Relaxed structures: P-3m1 SiTe2(0001) on I4/mmm NbPd3(112)

9 cells of SiTe2(0001) on 4 of NbPd3(112), with [2-1-10] along [1-10]; the film is strained by −1.3% and −3.0% in the plane and +2.3% along its normal. The learned potential PET-MAD placed the film on the substrate, for up to three pairs of terminations. DFT then relaxed up to 6 Å on each side of the interface, with the rest of the substrate held and the rest of the film rigid, and the same atoms of each slab alone.

The interface (24 Nb, 72 Pd, 18 Si and 36 Te atoms), relaxed in r2SCAN+rVV10:
150
Lattice="0 11.0205 0 -9.7102 -5.5102 0 0 0 38.4" pbc="T T F"
Pd -7.815 0.001 7.335
Pd -2.959 0.001 7.335
Pd -7.815 5.511 7.335
Pd -2.959 5.511 7.335
Pd -5.422 -1.372 7.402
Pd -5.422 1.378 7.398
Pd -0.567 1.378 7.398
Pd -5.422 4.139 7.402
Pd -0.567 4.139 7.402
Pd -5.422 6.888 7.398
Pd -0.567 6.888 7.398
Pd -0.567 9.649 7.402
Nb -7.787 -2.753 7.565
Nb -7.787 2.757 7.565
Nb -2.932 2.757 7.565
Nb -2.932 8.267 7.565
Nb -6.27 -0.001 9.565
Nb -1.415 -0.001 9.565
Nb -6.27 5.51 9.565
Nb -1.415 5.51 9.565
Pd -8.681 -4.133 9.667
Pd -6.232 -2.756 9.651
Pd -8.679 -1.377 9.668
Pd -3.824 -1.377 9.668
Pd -8.681 1.377 9.667
Pd -3.825 1.377 9.667
Pd -6.232 2.754 9.651
Pd -1.377 2.754 9.651
Pd -8.679 4.133 9.668
Pd -3.824 4.133 9.668
Pd -3.825 6.887 9.667
Pd -1.377 8.265 9.651
Nb -9.545 -2.755 11.916
Pd -7.118 -1.378 11.916
Pd -9.545 0 11.916
Pd -4.69 0 11.916
Pd -7.118 1.378 11.916
Pd -2.263 1.378 11.916
Nb -9.545 2.755 11.916
Nb -4.69 2.755 11.916
Pd -7.118 4.133 11.916
Pd -2.263 4.133 11.916
Pd -9.545 5.51 11.916
Pd -4.69 5.51 11.916
Pd -7.118 6.888 11.916
Pd -2.263 6.888 11.916
Nb -4.69 8.265 11.916
Pd -2.263 9.643 11.916
Nb -3.14 5.511 14.127
Pd -7.988 -2.763 14.168
Pd -5.563 -1.377 14.194
Nb -7.965 0 14.167
Nb -3.142 -0.001 14.183
Pd -5.562 1.379 14.192
Pd -0.707 1.373 14.187
Pd -3.138 2.747 14.158
Pd -7.986 2.768 14.168
Pd -5.574 4.133 14.172
Pd -0.706 4.13 14.163
Nb -7.994 5.512 14.159
Pd -5.575 6.89 14.174
Pd -0.706 6.888 14.164
Pd -3.138 8.278 14.16
Pd -0.708 9.648 14.182
Pd -8.839 -1.375 16.398
Pd -8.838 1.378 16.394
Nb -1.559 2.737 16.421
Pd -4.008 4.115 16.393
Pd -1.623 5.508 16.404
Pd -4.009 6.905 16.394
Nb -1.556 8.279 16.424
Pd -8.832 -4.141 16.459
Nb -6.402 -2.742 16.482
Pd -3.983 -1.368 16.46
Pd -6.425 0.003 16.465
Pd -1.569 -0.004 16.475
Pd -3.983 1.365 16.454
Nb -6.405 2.742 16.479
Pd -8.835 4.14 16.455
Pd -6.444 5.511 16.469
Nb -4.817 5.506 18.539
Nb -0.008 5.514 18.532
Pd -0.023 2.818 18.64
Pd -2.422 4.159 18.64
Pd -2.416 6.861 18.639
Pd -0.02 8.213 18.643
Pd -7.29 -1.377 18.679
Pd -7.295 1.372 18.681
Pd -2.379 1.395 18.683
Pd -4.868 2.792 18.683
Pd -7.278 4.143 18.746
Pd -4.869 8.219 18.697
Pd -2.374 9.626 18.689
Nb -9.698 5.515 18.78
Pd -7.279 6.873 18.759
Nb -4.802 0.003 19.016
Te -5.93 -1.773 20.949
Te -5.926 1.783 20.95
Te -9.19 -3.744 21.024
Te -2.786 0.007 21.031
Te -9.193 3.742 21.045
Te -5.913 5.515 21.051
Te -2.761 7.365 21.146
Te -9.232 0.004 21.173
Te -2.758 3.672 21.153
Si -7.044 -3.688 22.804
Si -7.04 0.013 22.826
Si -7.052 3.709 22.808
Si -0.62 3.682 22.816
Si -3.777 5.52 22.828
Si -0.62 7.362 22.81
Si -3.813 -1.802 22.897
Si -0.545 0.01 22.945
Si -3.819 1.825 22.906
Te -8.128 -1.839 24.331
Te -8.129 1.856 24.338
Te -1.688 1.863 24.443
Te -4.924 3.673 24.401
Te -8.092 5.521 24.427
Te -1.641 5.519 24.407
Te -4.92 7.37 24.395
Te -1.686 9.182 24.442
Te -4.931 0.008 24.464
Te -9.265 -3.689 27.93
Te -6.028 -1.852 27.93
Te -9.265 -0.015 27.93
Te -2.791 -0.015 27.93
Te -6.028 1.821 27.93
Te -9.265 3.658 27.93
Te -2.791 3.658 27.93
Te -6.028 5.495 27.93
Te -2.791 7.331 27.93
Si -7.117 -3.687 29.584
Si -3.88 -1.851 29.584
Si -7.117 -0.014 29.584
Si -0.643 -0.014 29.584
Si -3.88 1.823 29.584
Si -7.117 3.66 29.584
Si -0.643 3.66 29.584
Si -3.88 5.497 29.584
Si -0.643 7.333 29.584
Te -8.2 -1.85 31.22
Te -4.963 -0.013 31.22
Te -8.2 1.824 31.22
Te -1.726 1.824 31.22
Te -4.963 3.661 31.22
Te -8.2 5.497 31.22
Te -1.726 5.497 31.22
Te -4.963 7.334 31.22
Te -1.726 9.171 31.22

The strained slab of P-3m1 SiTe2(0001) alone (18 Si and 36 Te atoms), relaxed in r2SCAN+rVV10:
54
Lattice="0 11.0205 0 -9.7102 -5.5102 0 0 0 23.04" pbc="T T F"
Te -9.22 -3.673 6.452
Te -5.983 -1.837 6.452
Te -9.22 0 6.452
Te -2.746 0 6.452
Te -5.983 1.837 6.452
Te -9.22 3.674 6.452
Te -2.746 3.674 6.452
Te -5.983 5.51 6.452
Te -2.746 7.347 6.452
Si -7.05 -3.659 8.072
Si -3.813 -1.822 8.072
Si -7.05 0.015 8.072
Si -0.577 0.015 8.072
Si -3.813 1.852 8.072
Si -7.05 3.688 8.072
Si -0.577 3.688 8.072
Si -3.813 5.525 8.072
Si -0.577 7.362 8.072
Te -8.124 -1.807 9.696
Te -4.888 0.029 9.696
Te -8.124 1.866 9.696
Te -1.651 1.866 9.696
Te -4.888 3.703 9.696
Te -8.124 5.54 9.696
Te -1.651 5.54 9.696
Te -4.888 7.376 9.696
Te -1.651 9.213 9.696
Te -9.219 -3.672 13.214
Te -5.982 -1.835 13.214
Te -9.219 0.001 13.214
Te -2.746 0.001 13.214
Te -5.982 1.838 13.214
Te -9.219 3.675 13.214
Te -2.746 3.675 13.214
Te -5.982 5.512 13.214
Te -2.746 7.348 13.214
Si -7.071 -3.67 14.868
Si -3.834 -1.834 14.868
Si -7.071 0.003 14.868
Si -0.598 0.003 14.868
Si -3.834 1.84 14.868
Si -7.071 3.677 14.868
Si -0.598 3.677 14.868
Si -3.834 5.513 14.868
Si -0.598 7.35 14.868
Te -8.154 -1.833 16.505
Te -4.918 0.004 16.505
Te -8.154 1.841 16.505
Te -1.681 1.841 16.505
Te -4.918 3.677 16.505
Te -8.154 5.514 16.505
Te -1.681 5.514 16.505
Te -4.918 7.351 16.505
Te -1.681 9.188 16.505
